Relaxed surfaces of Y5SiS4 (I4/m)

Miller indices refer to the conventional cell with roughly a = 8.9 Å, c = 5.6 Å. A slab's termination, or an adsorbate's site, needn't be the most stable one. Unless it was free, the lattice is the bulk crystal's, which may come from another functional.

A (001) slab (16 S, 4 Si and 20 Y atoms), relaxed in r2SCAN:
40
Lattice="8.865 0 0 0 8.865 0 0 0 23.6983" pbc="T T F"
Si 0 0 7.418
S 3.565 1.776 7.59
S 7.089 3.565 7.59
S 1.776 5.3 7.59
S 5.3 7.089 7.59
Y 6.24 0.88 7.806
Y 0.88 2.625 7.806
Y 4.433 4.433 7.832
Y 7.985 6.24 7.806
Y 2.625 7.985 7.806
Y 0 0 10.404
S 6.192 0.876 10.454
Y 3.542 1.791 10.487
S 0.876 2.673 10.454
Y 7.074 3.542 10.487
Si 4.433 4.433 10.506
Y 1.791 5.323 10.487
S 7.989 6.192 10.454
Y 5.323 7.074 10.487
S 2.673 7.989 10.454
Si 0 0 13.193
Y 6.223 0.89 13.211
S 3.557 1.759 13.245
Y 0.89 2.642 13.211
S 7.106 3.557 13.245
S 1.759 5.308 13.245
Y 7.975 6.223 13.211
S 5.308 7.106 13.245
Y 2.642 7.975 13.211
Y 4.433 4.433 13.294
Y 0 0 15.866
Y 3.552 1.808 15.892
Y 7.057 3.552 15.892
Y 1.808 5.313 15.892
Y 5.313 7.057 15.892
S 6.208 0.867 16.108
S 0.867 2.657 16.108
S 7.998 6.208 16.108
S 2.657 7.998 16.108
Si 4.433 4.433 16.281

A (310) slab (16 S, 4 Si and 20 Y atoms), relaxed in r2SCAN:
40
Lattice="5.5989 0 0 2.7994 14.0168 0 0 0 23.7726" pbc="T T F"
Si 5.599 5.6 7.478
S 2.799 8.486 7.633
S 5.598 11.21 7.593
S 2.8 13.996 7.56
S 2.8 2.772 7.654
Y 2.8 0.006 7.84
Y 2.8 5.61 7.792
Y 5.598 8.375 7.824
Y 5.6 2.826 7.872
Y 2.798 11.231 7.914
Y 5.598 5.613 10.443
Si 2.799 0 10.504
Y 5.599 0.004 10.523
Y 2.799 2.778 10.528
S 2.8 5.592 10.478
Y 2.8 8.404 10.499
S 5.599 8.416 10.473
S 2.799 11.191 10.52
Y 5.6 11.23 10.521
S 5.599 2.833 10.55
Y 2.8 5.632 13.245
S 5.599 5.577 13.223
Y 5.599 8.406 13.249
Y 2.799 0.006 13.274
S 2.799 2.819 13.295
Y 5.599 2.797 13.33
Si 2.8 8.41 13.268
Y 2.799 11.197 13.252
S 5.599 11.236 13.253
S 2.799 14.011 13.299
Y 5.599 0.035 15.949
Y 5.598 5.584 15.9
Y 2.799 8.404 15.932
Y 5.6 11.196 15.858
Y 2.799 2.8 15.981
S 2.799 5.638 16.118
S 5.599 13.941 16.14
S 5.598 8.431 16.213
S 2.8 11.217 16.18
Si 5.599 2.81 16.295

A (110) slab (8 S, 2 Si and 10 Y atoms), relaxed in r2SCAN:
20
Lattice="5.5989 0 0 2.7994 6.2685 0 0 0 26.6096" pbc="T T F"
S 5.599 1.419 7.57
Y 2.799 1.425 7.852
S 2.799 3.794 8.913
Y 5.599 3.691 9.099
Si 2.799 0.007 10.122
Y 5.599 0.014 10.118
Y 2.799 2.483 11.445
S 5.599 2.505 11.499
Y 5.599 5.056 12.642
S 2.799 5.01 12.658
Y 5.599 1.213 13.968
S 2.799 1.258 13.952
S 5.599 3.764 15.11
Y 2.799 3.786 15.165
Si 2.799 6.261 16.488
Y 5.599 6.255 16.491
Y 5.599 2.578 17.51
S 2.799 2.474 17.696
Y 2.799 4.843 18.758
S 5.599 4.849 19.04
